Relaxed structures: Pca21 ZrO2(210) on Immm CsS(011)

1 cell of ZrO2(210) on 2 of CsS(011), with [001] along [100]; the film is strained by +0.9% and +0.9% in the plane and −0.4% along its normal. The learned potential PET-MAD placed the film on the substrate, for up to three pairs of terminations. DFT then relaxed up to 6 Å on each side of the interface, with the rest of the substrate held and the rest of the film rigid, and the same atoms of each slab alone.

The interface (16 Cs, 64 O, 16 S and 32 Zr atoms), relaxed in r2SCAN+rVV10:
128
Lattice="5.1318 0 0 0 11.5195 0 0 0 53.76" pbc="T T F"
Cs 5.128 2.55 7.26
Cs 2.562 8.31 7.26
S 2.559 0.301 7.763
S 5.125 6.061 7.763
S 2.559 1.634 9.409
S 5.125 7.394 9.409
Cs 2.559 5.11 9.911
Cs 5.125 10.87 9.911
Cs 2.566 1.47 12.906
Cs 0 7.229 12.906
S 2.566 4.945 13.426
S 0 10.705 13.426
S 0 0.525 15.05
S 2.566 6.285 15.05
Cs 0 4.001 15.57
Cs 2.566 9.761 15.57
Cs 0 0.376 18.561
Cs 2.566 6.135 18.561
S 0 3.851 19.081
S 2.566 9.611 19.081
S 0 5.191 20.705
S 2.566 10.951 20.705
Cs 2.566 2.907 21.225
Cs 0 8.667 21.225
Cs 2.698 10.72 24.216
Cs 5.035 4.944 24.256
S 2.512 2.621 24.738
S 0.088 8.371 24.68
S 0.205 9.779 26.231
S 2.383 4.002 26.317
Cs 5.004 1.685 26.797
Cs 2.719 7.354 26.753
O 1.035 5.464 28.435
O 1.34 11.332 28.448
Zr 0.268 9.706 28.943
Zr 2.249 3.99 29.071
O 1.485 8.103 29.207
O 1.09 2.397 29.366
O 4.12 7.978 29.373
O 3.617 2.293 29.473
O 3.698 10.492 29.755
Zr 2.447 0.65 29.884
O 3.624 5.147 30.048
Zr 0.233 6.444 29.973
Zr 2.785 8.611 30.792
O 1.155 10.059 30.835
O 1.113 4.538 30.905
Zr 5.065 2.671 31.062
O 1.271 1.056 31.514
O 1.477 7.098 31.61
O 3.874 0.937 31.722
O 4.037 6.984 31.799
O 3.39 3.419 32.114
Zr 2.748 5.346 32.111
O 3.513 9.705 32.408
Zr 0.087 10.926 32.412
O 0.811 2.877 33.136
Zr 2.617 1.708 33.216
Zr 0.147 7.289 33.47
O 0.889 9.189 33.459
O 1.405 5.562 33.75
O 1.409 0.119 33.949
O 3.974 5.461 33.962
O 3.971 0.023 34.13
O 3.425 7.914 34.421
Zr 2.699 9.83 34.431
O 3.428 2.767 34.736
Zr 0.13 3.926 34.718
Zr 2.695 6.188 35.519
O 0.863 7.344 35.501
Zr 0.134 0.283 35.807
O 0.856 2.2 35.816
O 1.405 10.087 36.109
O 1.409 4.651 36.279
O 3.974 9.992 36.292
O 3.971 4.555 36.46
O 3.425 0.926 36.75
Zr 2.699 2.843 36.761
Zr 0.13 8.458 37.048
O 3.428 7.299 37.065
O 0.863 0.357 37.831
Zr 2.695 10.72 37.849
Zr 0.134 4.814 38.136
O 0.856 6.732 38.146
O 1.405 3.099 38.439
O 3.974 3.005 38.621
O 1.409 9.183 38.608
O 3.971 9.087 38.789
O 3.425 5.458 39.08
Zr 2.699 7.375 39.09
O 3.428 0.311 39.395
Zr 0.13 1.47 39.378
Zr 2.695 3.733 40.178
O 0.863 4.889 40.16
Zr 0.134 9.346 40.466
O 0.856 11.264 40.475
O 1.405 7.631 40.768
O 1.409 2.195 40.938
O 3.974 7.537 40.951
O 3.971 2.099 41.119
Zr 2.72 0.362 41.421
O 3.443 9.985 41.423
Zr 0.043 5.942 41.686
O 3.369 4.804 41.763
Zr 2.634 8.238 42.456
O 0.927 9.467 42.486
Zr 0.211 2.288 42.755
O 0.821 4.235 42.777
O 1.482 0.648 43.09
O 1.302 6.716 43.184
O 4.046 0.582 43.3
O 3.838 6.642 43.416
Zr 2.479 5.03 43.844
O 3.691 3.128 43.967
O 3.675 9.17 44.021
Zr 0.231 10.59 44.114
O 1.085 2.491 44.797
Zr 2.816 1.196 44.978
Zr 5.002 6.976 45.087
O 1.09 8.69 45.124
O 1.033 5.339 45.432
O 3.64 5.271 45.531
O 1.568 11.194 45.522
Zr 4.785 3.64 45.664
O 4.057 11.074 45.711
Zr 2.849 9.45 45.826
O 3.624 2.281 46.479
O 3.883 7.912 46.495

The strained slab of Pca21 ZrO2(210) alone (64 O and 32 Zr atoms), relaxed in r2SCAN+rVV10:
96
Lattice="5.1318 0 0 0 11.5195 0 0 0 32" pbc="T T F"
O 1.072 5.379 6.975
O 1.331 11.261 6.959
Zr 0.29 9.718 7.607
O 1.504 8.102 7.732
Zr 2.224 4.005 7.777
O 1.073 2.38 7.919
O 4.141 7.975 7.92
O 3.603 2.308 8.021
O 3.671 10.48 8.33
Zr 2.436 0.668 8.363
Zr 0.256 6.452 8.464
O 3.661 5.152 8.649
Zr 2.803 8.581 9.327
O 1.115 10.004 9.417
O 1.136 4.524 9.474
Zr 5.046 2.624 9.599
O 1.275 1.014 10.04
O 1.492 7.076 10.14
O 3.869 0.934 10.266
O 4.058 7.004 10.351
O 3.38 3.414 10.663
Zr 2.782 5.365 10.685
O 3.498 9.702 10.963
Zr 0.069 10.93 10.986
O 0.802 2.852 11.685
Zr 2.607 1.709 11.758
Zr 0.159 7.29 12.019
O 0.884 9.183 12.02
O 1.409 5.555 12.302
O 1.413 0.11 12.501
O 3.977 5.452 12.514
O 3.974 0.014 12.682
O 3.428 7.905 12.973
Zr 2.703 9.822 12.983
O 3.431 2.758 13.287
Zr 0.133 3.917 13.27
Zr 2.698 6.179 14.071
O 0.866 7.335 14.053
Zr 0.137 0.274 14.359
O 0.859 2.192 14.368
O 1.408 10.078 14.661
O 1.413 4.642 14.831
O 3.977 9.984 14.844
O 3.974 4.546 15.011
O 3.428 0.917 15.302
Zr 2.703 2.834 15.312
O 3.431 7.29 15.617
Zr 0.133 8.449 15.6
O 0.866 0.348 16.383
Zr 2.698 10.711 16.401
Zr 0.137 4.806 16.688
O 0.859 6.723 16.698
O 1.408 3.09 16.991
O 3.977 2.996 17.173
O 1.413 9.174 17.16
O 3.974 9.078 17.341
O 3.428 5.449 17.632
Zr 2.703 7.366 17.642
O 3.431 0.302 17.947
Zr 0.133 1.462 17.93
Zr 2.698 3.724 18.73
O 0.866 4.88 18.712
Zr 0.137 9.338 19.018
O 0.859 11.255 19.027
O 1.408 7.622 19.32
O 1.413 2.187 19.49
O 3.977 7.528 19.503
O 3.974 2.09 19.671
Zr 2.723 0.353 19.973
O 3.446 9.976 19.975
Zr 0.047 5.933 20.238
O 3.372 4.795 20.315
Zr 2.637 8.229 21.008
O 0.93 9.458 21.038
Zr 0.214 2.28 21.306
O 0.824 4.227 21.328
O 1.486 0.64 21.642
O 1.305 6.707 21.736
O 4.049 0.574 21.852
O 3.841 6.634 21.968
Zr 2.482 5.021 22.396
O 3.695 3.12 22.519
O 3.678 9.161 22.573
Zr 0.234 10.582 22.666
O 1.088 2.482 23.349
Zr 2.819 1.187 23.53
Zr 5.005 6.967 23.639
O 1.093 8.682 23.676
O 1.036 5.33 23.984
O 3.643 5.263 24.082
O 1.571 11.185 24.074
Zr 4.788 3.631 24.216
O 4.06 11.066 24.263
Zr 2.852 9.441 24.378
O 3.627 2.272 25.031
O 3.886 7.903 25.047
